Relaxed structures: P4/mmm Sr2Nb5O9(001) on Fm-3m Ir(100)

4 cells of Sr2Nb5O9(001) on 9 of Ir(100), with [010] along [011]; the film is strained by −1.8% and −1.8% in the plane and +1.2% along its normal. The learned potential PET-MAD placed the film on the substrate, for up to three pairs of terminations. DFT then relaxed up to 6 Å on each side of the interface, with the rest of the substrate held and the rest of the film rigid, and the same atoms of each slab alone.

The interface (63 Ir, 20 Nb, 36 O and 8 Sr atoms), relaxed in r2SCAN+rVV10:
127
Lattice="8.1302 0 0 0 8.1302 0 0 0 38.4" pbc="T T F"
Ir 0.005 2.704 7.031
Ir 2.715 2.704 7.031
Ir 5.425 2.704 7.031
Ir 0.005 5.414 7.031
Ir 2.715 5.414 7.031
Ir 5.425 5.414 7.031
Ir 0.005 8.124 7.031
Ir 2.715 8.124 7.031
Ir 5.425 8.124 7.031
Ir 1.358 1.351 8.855
Ir 4.068 1.351 8.855
Ir 6.778 1.351 8.855
Ir 1.358 4.062 8.855
Ir 4.068 4.062 8.855
Ir 6.778 4.062 8.855
Ir 1.358 6.772 8.855
Ir 4.068 6.772 8.855
Ir 6.778 6.772 8.855
Ir 0.001 2.709 10.784
Ir 2.711 2.709 10.784
Ir 5.421 2.709 10.784
Ir 0.001 5.419 10.784
Ir 2.711 5.419 10.784
Ir 5.421 5.419 10.784
Ir 0.001 8.129 10.784
Ir 2.711 8.129 10.784
Ir 5.421 8.129 10.784
Ir 1.355 1.355 12.715
Ir 4.065 1.355 12.715
Ir 6.775 1.355 12.715
Ir 1.355 4.065 12.715
Ir 4.065 4.065 12.715
Ir 6.775 4.065 12.715
Ir 1.355 6.775 12.715
Ir 4.065 6.775 12.715
Ir 6.775 6.775 12.715
Ir 0 0.001 14.64
Ir 2.71 -0.001 14.639
Ir 5.421 0 14.639
Ir 0 2.709 14.64
Ir 2.71 2.71 14.639
Ir 5.42 2.71 14.639
Ir 0 5.42 14.634
Ir 2.711 5.42 14.64
Ir 5.419 5.42 14.64
Ir 1.361 1.355 16.582
Ir 4.065 1.355 16.554
Ir 6.77 1.355 16.581
Ir 1.351 4.07 16.577
Ir 4.065 4.06 16.581
Ir 6.781 4.07 16.575
Ir 1.351 6.77 16.578
Ir 4.065 6.78 16.581
Ir 6.781 6.77 16.576
Ir 0 0.047 18.446
Ir 2.746 0.035 18.431
Ir 5.386 0.035 18.43
Ir 0 2.664 18.444
Ir 2.746 2.676 18.43
Ir 5.386 2.675 18.43
Ir 2.758 5.419 18.446
Ir 5.375 5.419 18.444
Ir 0 5.42 18.455
Nb 4.074 1.361 20.573
Nb 0.011 1.361 20.7
Nb 4.073 5.429 20.699
Nb 0.009 5.427 20.798
O 2.002 1.362 21.324
O 6.15 1.362 21.323
O 4.075 3.437 21.323
O 4.075 7.419 21.324
O 0.011 3.428 21.371
O 2.009 5.429 21.372
O 6.141 5.429 21.371
O 0.011 7.427 21.372
Nb 2.049 1.363 23.301
Nb 6.104 1.363 23.299
O 2.041 3.397 23.33
Nb 4.075 3.39 23.299
O 6.11 3.397 23.328
O 2.041 7.458 23.331
Nb 4.075 7.466 23.301
O 6.11 7.458 23.329
Nb 0.01 3.389 23.357
Nb 2.05 5.428 23.358
Nb 6.102 5.428 23.357
Nb 0.01 7.467 23.358
Nb 0.01 1.362 25.334
Nb 4.075 1.362 25.325
Nb 0.01 5.427 25.34
Nb 4.075 5.427 25.334
O 2.045 1.363 25.528
O 6.106 1.363 25.527
O 4.076 3.393 25.527
O 4.076 7.462 25.528
O 0.011 3.393 25.557
O 2.045 5.428 25.557
O 6.106 5.428 25.557
O 0.011 7.462 25.557
Sr 2.047 3.398 27.272
Sr 6.112 3.398 27.272
Sr 2.047 7.463 27.272
Sr 6.112 7.463 27.272
O 0.006 1.359 27.489
O 4.071 1.359 27.489
O 0.006 5.424 27.489
O 4.071 5.424 27.489
Nb 0.014 1.364 29.454
O 2.044 1.366 29.464
Nb 4.079 1.364 29.454
O 6.109 1.366 29.464
O 0.015 3.395 29.463
O 4.081 3.395 29.463
Nb 0.014 5.429 29.454
O 2.044 5.431 29.464
Nb 4.079 5.429 29.454
O 6.109 5.431 29.464
O 0.015 7.46 29.463
O 4.081 7.46 29.463
Sr 2.059 3.402 31.149
Sr 6.124 3.402 31.149
Sr 2.059 7.467 31.149
Sr 6.124 7.467 31.149
O 4.06 1.35 31.433
O 8.125 1.35 31.433
O 4.06 5.415 31.433
O 8.125 5.415 31.433

The strained slab of P4/mmm Sr2Nb5O9(001) alone (20 Nb, 36 O and 8 Sr atoms), relaxed in r2SCAN+rVV10:
64
Lattice="8.1302 0 0 0 8.1302 0 0 0 24" pbc="T T F"
O 2.047 1.366 6.917
O 6.112 1.365 6.917
O 0.015 3.398 6.917
O 4.079 3.398 6.917
O 2.047 5.43 6.917
O 6.112 5.431 6.917
O 0.014 7.463 6.918
O 4.08 7.463 6.917
Nb 0.015 1.366 6.998
Nb 4.08 1.365 6.996
Nb 0.015 5.431 6.997
Nb 4.08 5.431 6.998
Nb 2.048 1.365 8.984
Nb 6.113 1.365 8.984
Nb 0.015 3.395 8.984
Nb 4.08 3.396 8.984
Nb 2.049 5.43 8.984
Nb 6.112 5.431 8.984
Nb 0.015 7.463 8.984
Nb 4.08 7.462 8.984
O 2.047 3.398 9.088
O 6.112 3.398 9.088
O 2.047 7.463 9.088
O 6.112 7.463 9.088
Nb 0.014 1.365 11.053
Nb 4.079 1.365 11.053
Nb 0.014 5.43 11.054
Nb 4.079 5.43 11.053
O 2.046 1.365 11.17
O 6.111 1.365 11.17
O 0.015 3.398 11.17
O 4.08 3.397 11.17
O 2.046 5.43 11.17
O 6.111 5.43 11.17
O 0.015 7.463 11.17
O 4.08 7.463 11.17
Sr 2.05 3.401 12.933
Sr 6.115 3.401 12.933
Sr 2.05 7.466 12.933
Sr 6.115 7.466 12.933
O 0.01 1.362 13.15
O 4.075 1.362 13.15
O 0.01 5.427 13.15
O 4.075 5.427 13.15
Nb 0.017 1.367 15.115
O 2.047 1.368 15.124
Nb 4.082 1.367 15.115
O 6.112 1.368 15.124
O 0.019 3.397 15.124
O 4.084 3.397 15.124
Nb 0.017 5.431 15.115
O 2.047 5.433 15.124
Nb 4.082 5.431 15.115
O 6.112 5.433 15.124
O 0.019 7.462 15.124
O 4.084 7.462 15.124
Sr 2.062 3.405 16.81
Sr 6.128 3.405 16.81
Sr 2.062 7.47 16.81
Sr 6.128 7.47 16.81
O 4.063 1.352 17.094
O 8.128 1.352 17.094
O 4.063 5.417 17.094
O 8.128 5.417 17.094

The interface (63 Ir, 20 Nb, 36 O and 8 Sr atoms), relaxed in r2SCAN+rVV10:
127
Lattice="8.1302 0 0 0 8.1302 0 0 0 38.4" pbc="T T F"
Ir 0.005 2.704 6.862
Ir 2.715 2.704 6.862
Ir 5.425 2.704 6.862
Ir 0.005 5.414 6.862
Ir 2.715 5.414 6.862
Ir 5.425 5.414 6.862
Ir 0.005 8.124 6.862
Ir 2.715 8.124 6.862
Ir 5.425 8.124 6.862
Ir 1.358 1.351 8.686
Ir 4.068 1.351 8.686
Ir 6.778 1.351 8.686
Ir 1.358 4.062 8.686
Ir 4.068 4.062 8.686
Ir 6.778 4.062 8.686
Ir 1.358 6.772 8.686
Ir 4.068 6.772 8.686
Ir 6.778 6.772 8.686
Ir 0.001 2.709 10.614
Ir 2.711 2.709 10.614
Ir 5.421 2.709 10.614
Ir 0.001 5.419 10.614
Ir 2.711 5.419 10.614
Ir 5.421 5.419 10.614
Ir 0.001 8.129 10.614
Ir 2.711 8.129 10.614
Ir 5.421 8.129 10.614
Ir 1.355 1.355 12.546
Ir 4.065 1.355 12.546
Ir 6.775 1.355 12.546
Ir 1.355 4.065 12.546
Ir 4.065 4.065 12.546
Ir 6.775 4.065 12.546
Ir 1.355 6.775 12.546
Ir 4.065 6.775 12.546
Ir 6.775 6.775 12.546
Ir 0.002 0.003 14.475
Ir 2.706 0.002 14.471
Ir 5.424 0 14.47
Ir 0.001 2.706 14.474
Ir 2.705 2.708 14.471
Ir 5.423 2.708 14.468
Ir 0.002 5.421 14.472
Ir 2.706 5.42 14.468
Ir 5.424 5.422 14.467
Ir 1.352 1.354 16.422
Ir 4.067 1.353 16.412
Ir 6.776 1.355 16.42
Ir 1.347 4.07 16.417
Ir 4.071 4.066 16.393
Ir 6.774 4.069 16.412
Ir 1.357 6.772 16.422
Ir 4.059 6.774 16.399
Ir 6.787 6.773 16.415
Ir 2.708 2.713 18.236
Ir 5.424 2.711 18.242
Ir 2.719 5.412 18.239
Ir 5.417 5.426 18.226
Ir 5.424 8.125 18.239
Ir 0.002 0.003 18.282
Ir 2.704 0.002 18.257
Ir 0.002 2.705 18.272
Ir 8.129 5.42 18.279
Sr 1.841 1.744 21.05
Sr 5.976 1.178 21.066
Sr 5.984 4.94 21.124
Sr 1.821 6.146 21.061
O 4.265 3.088 21.613
O 7.652 3.076 21.615
O 0.156 7.988 21.616
O 3.555 7.972 21.613
O 3.912 5.523 23.201
O 7.971 5.524 23.175
O 1.88 3.428 23.29
O 5.936 7.607 23.282
Nb 3.921 3.459 23.386
Nb 7.97 3.459 23.404
Nb 3.894 7.57 23.383
Nb 7.98 7.572 23.402
O 5.948 3.563 23.732
O 1.868 7.474 23.727
O 3.909 1.458 23.811
O 7.973 1.459 23.827
Sr 5.932 1.414 25.395
Sr 1.886 1.492 25.395
O 3.79 3.646 25.41
O 8.103 3.659 25.41
Sr 1.887 5.521 25.426
Sr 5.93 5.516 25.427
O 4.025 7.407 25.408
O 7.841 7.397 25.407
O 3.908 1.458 27.347
O 7.973 1.458 27.347
O 1.874 3.492 27.346
O 5.939 3.492 27.346
O 3.908 5.523 27.347
O 7.973 5.523 27.347
O 1.874 7.557 27.346
O 5.939 7.557 27.346
Nb 3.909 3.492 27.48
Nb 7.973 3.492 27.48
Nb 3.909 7.557 27.48
Nb 7.973 7.557 27.48
O 1.876 1.458 29.392
O 5.941 1.458 29.392
O 1.876 5.523 29.392
O 5.941 5.523 29.392
Nb 3.909 1.453 29.543
Nb 7.974 1.453 29.543
Nb 1.875 3.49 29.543
Nb 5.94 3.49 29.543
Nb 3.909 5.518 29.543
Nb 7.974 5.518 29.543
Nb 1.875 7.556 29.543
Nb 5.94 7.556 29.543
Nb 3.912 3.498 31.504
Nb 7.977 3.498 31.504
Nb 3.912 7.563 31.504
Nb 7.977 7.563 31.504
O 3.902 1.462 31.623
O 7.967 1.462 31.623
O 1.876 3.49 31.62
O 5.941 3.49 31.62
O 3.902 5.527 31.623
O 7.967 5.527 31.623
O 1.876 7.555 31.62
O 5.941 7.555 31.62

The strained slab of P4/mmm Sr2Nb5O9(001) alone (20 Nb, 36 O and 8 Sr atoms), relaxed in r2SCAN+rVV10:
64
Lattice="8.1302 0 0 0 8.1302 0 0 0 24" pbc="T T F"
O 7.977 3.202 6.94
O 3.907 3.79 6.94
O 3.91 7.268 6.94
O 7.974 7.854 6.94
Sr 1.736 1.465 7.171
Sr 6.084 1.463 7.171
Sr 2.018 5.528 7.17
Sr 5.8 5.53 7.171
O 3.913 1.463 8.671
O 7.978 5.529 8.671
O 1.877 3.491 8.874
Nb 3.909 3.486 8.877
O 5.942 3.5 8.87
Nb 7.974 3.505 8.877
O 1.877 7.565 8.871
Nb 3.909 7.57 8.877
O 5.942 7.556 8.872
Nb 7.974 7.552 8.877
O 7.97 1.463 9.081
O 3.905 5.529 9.081
O 3.91 3.383 10.842
O 7.974 3.61 10.842
O 7.974 7.448 10.842
O 3.91 7.675 10.842
Sr 1.875 1.462 11.055
Sr 5.945 1.462 11.056
Sr 1.88 5.527 11.056
Sr 5.939 5.527 11.055
O 3.91 1.462 12.811
O 7.975 1.462 12.811
O 1.876 3.496 12.81
O 5.941 3.496 12.81
O 3.91 5.527 12.811
O 7.975 5.527 12.811
O 1.876 7.561 12.81
O 5.941 7.561 12.81
Nb 3.91 3.495 12.944
Nb 7.975 3.495 12.944
Nb 3.91 7.56 12.944
Nb 7.975 7.56 12.944
O 1.878 1.461 14.856
O 5.943 1.461 14.856
O 1.878 5.526 14.856
O 5.943 5.526 14.856
Nb 3.911 1.456 15.007
Nb 7.976 1.456 15.007
Nb 1.877 3.494 15.007
Nb 5.942 3.494 15.007
Nb 3.911 5.521 15.007
Nb 7.976 5.521 15.007
Nb 1.877 7.559 15.007
Nb 5.942 7.559 15.007
Nb 3.913 3.501 16.968
Nb 7.979 3.501 16.968
Nb 3.913 7.566 16.968
Nb 7.979 7.566 16.968
O 3.904 1.466 17.087
O 7.969 1.466 17.087
O 1.878 3.494 17.084
O 5.943 3.494 17.084
O 3.904 5.531 17.087
O 7.969 5.531 17.087
O 1.878 7.559 17.084
O 5.943 7.559 17.084
